Relaxed structures from a DFT study of SnCl4 adsorbed on α-quartz SiO2(0001) with 9.7 geminal silanols per nm²

They can include metastable forms and reference structures, such as a clean host or a free molecule. Learned potentials proposed many of the starting structures, and made any amorphous part.

A slab (Cl4H28O84Si35Sn), relaxed in r2SCAN+rVV10 with the first 56 atoms held:
152
Lattice="12.8783 0 0 -6.4392 11.153 0 0 0 30" pbc="T T F"
O 4.898 0.035 5
H 0.004 0.703 5.009
O 0.299 1.628 5
H 8.283 2.296 5.009
O 8.578 3.221 5
H 3.683 3.89 5.009
O 3.978 4.815 5
H -0.916 5.483 5.009
O -0.621 6.408 5
H 7.363 7.076 5.009
O 7.658 8.001 5
H 2.764 8.669 5.009
O 3.058 9.595 5
H -1.836 10.263 5.009
H 6.634 0.006 5.192
H 2.035 1.599 5.192
H 10.314 3.192 5.192
H 5.714 4.786 5.192
H 1.115 6.379 5.192
H -3.485 7.972 5.192
H 4.794 9.565 5.192
O 7.541 0.274 5.441
O 2.942 1.867 5.441
O -1.658 3.46 5.441
O 6.621 5.053 5.441
O 2.022 6.647 5.441
O -2.578 8.24 5.441
O 5.701 9.833 5.441
Si 4.106 0.968 6.098
Si -0.493 2.562 6.098
Si 7.786 4.155 6.098
Si 3.187 5.748 6.098
Si -1.413 7.341 6.098
Si 6.866 8.935 6.098
Si 2.267 10.528 6.098
O 9.677 0.513 6.697
O 5.077 2.107 6.697
O 0.478 3.7 6.697
O 8.757 5.293 6.697
O 4.157 6.887 6.697
O -0.442 8.48 6.697
O -5.042 10.073 6.697
O -0.869 1.538 7.291
O 7.41 3.131 7.291
O 2.81 4.724 7.291
O -1.789 6.317 7.291
O 6.49 7.911 7.291
O 1.891 9.504 7.291
O -2.709 11.097 7.291
Si 10.744 0.739 7.89
Si 6.144 2.333 7.89
Si 1.545 3.926 7.89
Si -3.054 5.519 7.89
Si 5.224 7.113 7.89
Si 0.625 8.706 7.89
Si -3.974 10.299 7.89
O 6.608 0.913 8.491
O 2.024 2.508 8.483
O 10.292 4.097 8.484
O 5.701 5.695 8.487
O 1.1 7.286 8.482
O -3.497 8.881 8.487
O 4.777 10.47 8.48
O 10.064 1.571 9.096
O 5.466 3.169 9.095
O 0.868 4.762 9.095
O 9.149 6.353 9.096
O 4.539 7.945 9.093
O -0.049 9.542 9.099
O -4.653 11.136 9.094
Si 1.754 1.479 9.698
Si 10.019 3.066 9.698
Si 5.427 4.662 9.699
Si 0.83 6.258 9.698
Si -3.768 7.846 9.697
Si 4.499 9.44 9.692
Si -0.091 11.035 9.708
O 4.901 0.082 10.4
O 0.303 1.701 10.373
O 8.565 3.269 10.371
O 3.973 4.872 10.37
O -0.621 6.473 10.373
O 7.65 8.051 10.358
O 3.049 9.653 10.369
O 7.497 0.129 10.82
O 2.897 1.712 10.817
O -1.719 3.303 10.819
O 6.565 4.892 10.824
O 1.974 6.498 10.816
O -2.634 8.081 10.825
O 5.641 9.673 10.812
Si 4.177 1.019 11.504
Si -0.41 2.64 11.48
Si 7.861 4.204 11.488
Si 3.27 5.812 11.482
Si -1.333 7.4 11.492
Si 6.938 8.985 11.467
Si 2.354 10.595 11.485
O 9.874 0.526 11.993
O 5.238 2.106 12.037
O 0.636 3.76 11.979
O 8.933 5.295 11.993
O 4.343 6.897 11.998
O -0.271 8.497 12.008
O -4.874 10.092 11.965
O 3.697 0.182 12.803
O -0.84 1.797 12.79
O 7.415 3.37 12.798
O 2.814 4.973 12.787
O -1.777 6.546 12.789
O 6.508 8.156 12.784
O 1.902 9.763 12.793
Si 10.803 0.874 13.277
Si 6.173 2.469 13.312
Si 1.537 4.117 13.279
Si -3.022 5.639 13.281
Si 5.26 7.258 13.289
Si 0.657 8.858 13.29
Si -3.929 10.347 13.253
O -3.152 9.09 13.892
O 5.144 10.763 13.933
O 6.92 1.224 14.021
O 2.235 2.843 14.005
O -2.268 4.386 13.975
O 6 6.013 14.005
O 1.406 7.608 13.991
H -5.918 10.966 14.144
H 6.512 0.357 14.221
H 10.205 3.526 14.201
H 5.592 5.147 14.207
H 0.983 6.752 14.205
H -3.579 8.247 14.159
H 4.732 9.903 14.165
H 8.93 1.54 14.317
O 9.884 1.733 14.32
O 5.273 3.387 14.325
H -0.34 4.813 14.278
O 0.615 5.009 14.289
H 7.992 6.349 14.322
O 8.949 6.526 14.311
H 3.387 7.982 14.288
O 4.342 8.173 14.287
H -1.2 9.559 14.337
O -0.249 9.759 14.309
H 4.329 3.168 14.38
O -4.957 11.04 14.364
H 1.692 2.307 14.6
Cl 3.853 0.359 16.228
Cl 0.209 1.703 16.385
Cl 7.21 8.896 16.412
Sn -4.809 11.029 16.728
Cl -4.705 11.059 19.049

A slab (Cl4H28O84Si35Sn), relaxed in r2SCAN+rVV10 with the first 56 atoms held:
152
Lattice="12.8783 0 0 -6.4392 11.153 0 0 0 30" pbc="T T F"
O 4.898 0.035 5
H 0.004 0.703 5.009
O 0.299 1.628 5
H 8.283 2.296 5.009
O 8.578 3.221 5
H 3.683 3.89 5.009
O 3.978 4.815 5
H -0.916 5.483 5.009
O -0.621 6.408 5
H 7.363 7.076 5.009
O 7.658 8.001 5
H 2.764 8.669 5.009
O 3.058 9.595 5
H -1.836 10.263 5.009
H 6.634 0.006 5.192
H 2.035 1.599 5.192
H 10.314 3.192 5.192
H 5.714 4.786 5.192
H 1.115 6.379 5.192
H -3.485 7.972 5.192
H 4.794 9.565 5.192
O 7.541 0.274 5.441
O 2.942 1.867 5.441
O -1.658 3.46 5.441
O 6.621 5.053 5.441
O 2.022 6.647 5.441
O -2.578 8.24 5.441
O 5.701 9.833 5.441
Si 4.106 0.968 6.098
Si -0.493 2.562 6.098
Si 7.786 4.155 6.098
Si 3.187 5.748 6.098
Si -1.413 7.341 6.098
Si 6.866 8.935 6.098
Si 2.267 10.528 6.098
O 9.677 0.513 6.697
O 5.077 2.107 6.697
O 0.478 3.7 6.697
O 8.757 5.293 6.697
O 4.157 6.887 6.697
O -0.442 8.48 6.697
O -5.042 10.073 6.697
O -0.869 1.538 7.291
O 7.41 3.131 7.291
O 2.81 4.724 7.291
O -1.789 6.317 7.291
O 6.49 7.911 7.291
O 1.891 9.504 7.291
O -2.709 11.097 7.291
Si 10.744 0.739 7.89
Si 6.144 2.333 7.89
Si 1.545 3.926 7.89
Si -3.054 5.519 7.89
Si 5.224 7.113 7.89
Si 0.625 8.706 7.89
Si -3.974 10.299 7.89
O 6.608 0.913 8.491
O 2.024 2.507 8.483
O 10.293 4.097 8.484
O 5.702 5.695 8.487
O 1.1 7.286 8.482
O -3.496 8.881 8.486
O 4.778 10.47 8.48
O 10.064 1.571 9.096
O 5.466 3.169 9.095
O 0.867 4.763 9.095
O 9.149 6.353 9.096
O 4.539 7.945 9.093
O -0.05 9.542 9.099
O -4.652 11.136 9.095
Si 1.754 1.479 9.698
Si 10.02 3.066 9.697
Si 5.427 4.662 9.698
Si 0.83 6.258 9.698
Si -3.768 7.847 9.697
Si 4.499 9.44 9.692
Si -0.091 11.035 9.708
O 4.901 0.082 10.401
O 0.303 1.701 10.372
O 8.566 3.27 10.371
O 3.973 4.874 10.368
O -0.622 6.473 10.372
O 7.65 8.052 10.357
O 3.049 9.653 10.368
O 7.497 0.129 10.82
O 2.897 1.712 10.817
O -1.719 3.303 10.818
O 6.565 4.893 10.824
O 1.973 6.498 10.817
O -2.634 8.081 10.825
O 5.641 9.673 10.812
Si 4.177 1.02 11.505
Si -0.41 2.64 11.479
Si 7.86 4.204 11.488
Si 3.27 5.812 11.482
Si -1.333 7.4 11.491
Si 6.938 8.985 11.467
Si 2.354 10.595 11.485
O 9.874 0.525 11.992
O 5.237 2.107 12.038
O 0.637 3.76 11.978
O 8.931 5.297 11.993
O 4.342 6.897 11.999
O -0.271 8.497 12.007
O -4.874 10.092 11.965
O 3.695 0.183 12.804
O -0.841 1.798 12.79
O 7.415 3.37 12.797
O 2.815 4.97 12.786
O -1.777 6.546 12.789
O 6.509 8.155 12.783
O 1.902 9.763 12.793
Si 10.803 0.875 13.277
Si 6.174 2.47 13.313
Si 1.536 4.118 13.279
Si -3.022 5.639 13.281
Si 5.26 7.259 13.289
Si 0.657 8.858 13.289
Si -3.93 10.346 13.253
O -3.15 9.089 13.89
O 5.145 10.764 13.934
O 6.921 1.224 14.02
O 2.229 2.844 14.011
O -2.269 4.386 13.974
O 5.999 6.013 14.007
O 1.405 7.609 13.992
H -5.92 10.964 14.144
H 6.513 0.357 14.22
H 10.204 3.526 14.2
H 5.592 5.147 14.207
H 0.982 6.753 14.204
H -3.577 8.247 14.159
H 4.734 9.903 14.164
H 8.93 1.54 14.317
O 9.884 1.733 14.319
O 5.274 3.388 14.326
H -0.342 4.815 14.275
O 0.612 5.012 14.287
H 7.992 6.35 14.323
O 8.95 6.527 14.311
H 3.388 7.985 14.288
O 4.343 8.175 14.286
H -1.2 9.559 14.336
O -0.249 9.76 14.308
H 4.33 3.168 14.383
O -4.958 11.035 14.366
H 1.685 2.324 14.619
Cl 3.853 0.358 16.223
Cl 0.211 1.705 16.384
Cl 7.208 8.894 16.415
Sn -4.808 11.027 16.724
Cl -4.699 11.06 19.045

A slab (Cl4H28O84Si35Sn), relaxed in r2SCAN+rVV10 with the first 56 atoms held:
152
Lattice="12.8783 0 0 -6.4392 11.153 0 0 0 30" pbc="T T F"
O 4.898 0.035 5
H 0.004 0.703 5.009
O 0.299 1.628 5
H 8.283 2.296 5.009
O 8.578 3.221 5
H 3.683 3.89 5.009
O 3.978 4.815 5
H -0.916 5.483 5.009
O -0.621 6.408 5
H 7.363 7.076 5.009
O 7.658 8.001 5
H 2.764 8.669 5.009
O 3.058 9.595 5
H -1.836 10.263 5.009
H 6.634 0.006 5.192
H 2.035 1.599 5.192
H 10.314 3.192 5.192
H 5.714 4.786 5.192
H 1.115 6.379 5.192
H -3.485 7.972 5.192
H 4.794 9.565 5.192
O 7.541 0.274 5.441
O 2.942 1.867 5.441
O -1.658 3.46 5.441
O 6.621 5.053 5.441
O 2.022 6.647 5.441
O -2.578 8.24 5.441
O 5.701 9.833 5.441
Si 4.106 0.968 6.098
Si -0.493 2.562 6.098
Si 7.786 4.155 6.098
Si 3.187 5.748 6.098
Si -1.413 7.341 6.098
Si 6.866 8.935 6.098
Si 2.267 10.528 6.098
O 9.677 0.513 6.697
O 5.077 2.107 6.697
O 0.478 3.7 6.697
O 8.757 5.293 6.697
O 4.157 6.887 6.697
O -0.442 8.48 6.697
O -5.042 10.073 6.697
O -0.869 1.538 7.291
O 7.41 3.131 7.291
O 2.81 4.724 7.291
O -1.789 6.317 7.291
O 6.49 7.911 7.291
O 1.891 9.504 7.291
O -2.709 11.097 7.291
Si 10.744 0.739 7.89
Si 6.144 2.333 7.89
Si 1.545 3.926 7.89
Si -3.054 5.519 7.89
Si 5.224 7.113 7.89
Si 0.625 8.706 7.89
Si -3.974 10.299 7.89
O 6.604 0.911 8.491
O 2.017 2.514 8.506
O 10.285 4.092 8.477
O 5.694 5.692 8.482
O 1.101 7.286 8.479
O -3.498 8.884 8.495
O 4.803 10.471 8.462
O 10.069 1.565 9.1
O 5.462 3.167 9.094
O 0.859 4.77 9.091
O 9.164 6.356 9.102
O 4.542 7.946 9.091
O -0.054 9.537 9.099
O -4.658 11.137 9.091
Si 1.742 1.472 9.711
Si 10.02 3.063 9.695
Si 5.423 4.661 9.696
Si 0.831 6.263 9.699
Si -3.763 7.849 9.708
Si 4.51 9.447 9.674
Si -0.105 11.031 9.705
O 3.05 9.687 10.31
O 4.882 0.07 10.386
O 0.289 1.678 10.389
O 8.563 3.253 10.366
O 3.974 4.871 10.378
O -0.608 6.503 10.395
O 7.649 8.036 10.365
O 7.473 0.118 10.827
O 2.879 1.685 10.843
O -1.711 3.317 10.806
O 6.57 4.896 10.809
O 1.978 6.501 10.812
O -2.631 8.098 10.84
O 5.64 9.669 10.808
Si 2.356 10.597 11.449
Si 4.168 0.987 11.512
Si -0.421 2.633 11.486
Si 7.857 4.197 11.475
Si 3.268 5.815 11.487
Si -1.325 7.427 11.513
Si 6.928 8.97 11.469
O 9.848 0.55 11.964
O 5.232 2.071 12.043
O 0.652 3.724 11.991
O 8.944 5.278 11.967
O 4.332 6.91 11.997
O -4.866 10.052 11.972
O -0.283 8.524 12.072
O 1.964 9.71 12.736
O 3.699 0.127 12.804
O -0.897 1.828 12.803
O 7.393 3.38 12.786
O 2.811 4.988 12.796
O -1.797 6.57 12.799
O 6.487 8.158 12.79
Si 10.733 0.913 13.274
Si 6.162 2.469 13.311
Si 1.562 4.086 13.286
Si -3.064 5.686 13.271
Si 5.242 7.258 13.295
Si 0.732 8.836 13.304
Si -4.062 10.501 13.294
O 6.941 1.248 14.028
O 2.298 2.848 14.014
O 5.994 6.003 13.985
O 1.441 7.551 13.976
O 5.048 10.817 13.977
O -2.375 4.465 14.07
H -3.813 8.292 14.065
H 0.475 0.079 14.215
O 1.423 0.318 14.185
H 1.863 1.99 14.203
H 10.109 3.581 14.216
H 5.588 5.139 14.2
H 7.896 6.42 14.202
H 1.016 6.686 14.158
O 8.844 6.655 14.173
O -3.555 9.242 14.23
H 4.652 9.95 14.195
H 6.56 0.379 14.272
H 8.845 1.592 14.284
O 9.799 1.8 14.276
H 4.292 3.175 14.329
O 5.245 3.377 14.315
H -0.318 4.806 14.304
O 0.636 4.996 14.284
H 3.38 7.942 14.323
O 4.331 8.153 14.313
O -0.012 9.793 14.395
H -0.582 9.362 15.047
Cl 3.919 0.286 16.195
Cl -1.73 7.754 16.236
Cl 7.211 8.815 16.364
Sn -3.419 9.336 16.623
Cl -3.354 9.349 18.948

A slab (Cl4H28O84Si35Sn), relaxed in r2SCAN+rVV10 with the first 56 atoms held:
152
Lattice="12.8783 0 0 -6.4392 11.153 0 0 0 30" pbc="T T F"
O 4.898 0.035 5
H 0.004 0.703 5.009
O 0.299 1.628 5
H 8.283 2.296 5.009
O 8.578 3.221 5
H 3.683 3.89 5.009
O 3.978 4.815 5
H -0.916 5.483 5.009
O -0.621 6.408 5
H 7.363 7.076 5.009
O 7.658 8.001 5
H 2.764 8.669 5.009
O 3.058 9.595 5
H -1.836 10.263 5.009
H 6.634 0.006 5.192
H 2.035 1.599 5.192
H 10.314 3.192 5.192
H 5.714 4.786 5.192
H 1.115 6.379 5.192
H -3.485 7.972 5.192
H 4.794 9.565 5.192
O 7.541 0.274 5.441
O 2.942 1.867 5.441
O -1.658 3.46 5.441
O 6.621 5.053 5.441
O 2.022 6.647 5.441
O -2.578 8.24 5.441
O 5.701 9.833 5.441
Si 4.106 0.968 6.098
Si -0.493 2.562 6.098
Si 7.786 4.155 6.098
Si 3.187 5.748 6.098
Si -1.413 7.341 6.098
Si 6.866 8.935 6.098
Si 2.267 10.528 6.098
O 9.677 0.513 6.697
O 5.077 2.107 6.697
O 0.478 3.7 6.697
O 8.757 5.293 6.697
O 4.157 6.887 6.697
O -0.442 8.48 6.697
O -5.042 10.073 6.697
O -0.869 1.538 7.291
O 7.41 3.131 7.291
O 2.81 4.724 7.291
O -1.789 6.317 7.291
O 6.49 7.911 7.291
O 1.891 9.504 7.291
O -2.709 11.097 7.291
Si 10.744 0.739 7.89
Si 6.144 2.333 7.89
Si 1.545 3.926 7.89
Si -3.054 5.519 7.89
Si 5.224 7.113 7.89
Si 0.625 8.706 7.89
Si -3.974 10.299 7.89
O 6.612 0.911 8.484
O 2.022 2.508 8.487
O 10.299 4.099 8.482
O 5.702 5.695 8.486
O 1.097 7.284 8.48
O -3.51 8.878 8.49
O 4.785 10.474 8.483
O 10.066 1.576 9.095
O 5.469 3.167 9.096
O 0.86 4.758 9.093
O 9.149 6.355 9.099
O 4.546 7.95 9.095
O -0.055 9.538 9.096
O -4.652 11.134 9.095
Si 1.748 1.475 9.699
Si 10.028 3.071 9.699
Si 5.43 4.66 9.697
Si 0.819 6.254 9.692
Si -3.771 7.848 9.708
Si 4.513 9.445 9.699
Si -0.1 11.033 9.698
O 4.886 0.083 10.371
O 0.294 1.686 10.369
O 8.577 3.287 10.373
O 3.97 4.865 10.358
O -0.631 6.466 10.369
O 7.66 8.049 10.4
O 3.062 9.668 10.372
O 7.479 0.117 10.819
O 2.885 1.706 10.824
O -1.706 3.311 10.817
O 6.565 4.895 10.825
O 1.961 6.487 10.812
O -2.622 8.095 10.82
O 5.656 9.678 10.818
Si 4.181 1.018 11.488
Si -0.409 2.625 11.481
Si 7.866 4.214 11.492
Si 3.258 5.799 11.467
Si -1.326 7.409 11.485
Si 6.937 8.986 11.504
Si 2.349 10.607 11.479
O 9.834 0.574 11.978
O 5.252 2.11 11.993
O 0.663 3.71 11.998
O 8.928 5.311 12.008
O 4.325 6.906 11.964
O -0.246 8.493 11.992
O -4.881 10.073 12.037
O 3.735 0.185 12.798
O -0.865 1.785 12.786
O 7.421 3.361 12.789
O 2.828 4.97 12.783
O -1.778 6.577 12.793
O 6.456 8.148 12.803
O 1.918 9.765 12.79
Si 10.735 0.932 13.279
Si 6.176 2.453 13.281
Si 1.58 4.073 13.289
Si -3.023 5.673 13.29
Si 5.268 7.161 13.253
Si 0.684 8.842 13.277
Si -3.946 10.437 13.313
O 6.045 5.904 13.893
O 1.463 7.578 13.932
O 6.93 1.2 13.975
O 2.319 2.828 14.007
O -2.275 4.423 13.992
O -3.2 9.191 14.022
O 4.991 10.81 14.006
H 3.279 7.781 14.141
H 6.525 0.341 14.201
H 1.911 1.962 14.207
H 10.182 3.567 14.205
H 5.618 5.062 14.16
H 1.052 6.717 14.164
H -3.608 8.324 14.221
O 1.592 0.202 14.324
H 8.858 1.629 14.277
O 9.813 1.825 14.288
H 4.311 3.163 14.323
O 5.268 3.341 14.311
H -0.293 4.798 14.287
O 0.661 4.989 14.285
H 7.998 6.373 14.337
O 8.949 6.574 14.308
H -1.19 9.508 14.316
O -0.235 9.7 14.319
O 4.24 7.855 14.363
H -5.791 11.136 14.38
H 4.446 10.277 14.601
Cl 6.606 8.323 16.231
Cl 3.519 5.711 16.408
Cl 2.963 9.673 16.38
Sn 4.382 7.843 16.726
Cl 4.479 7.872 19.047
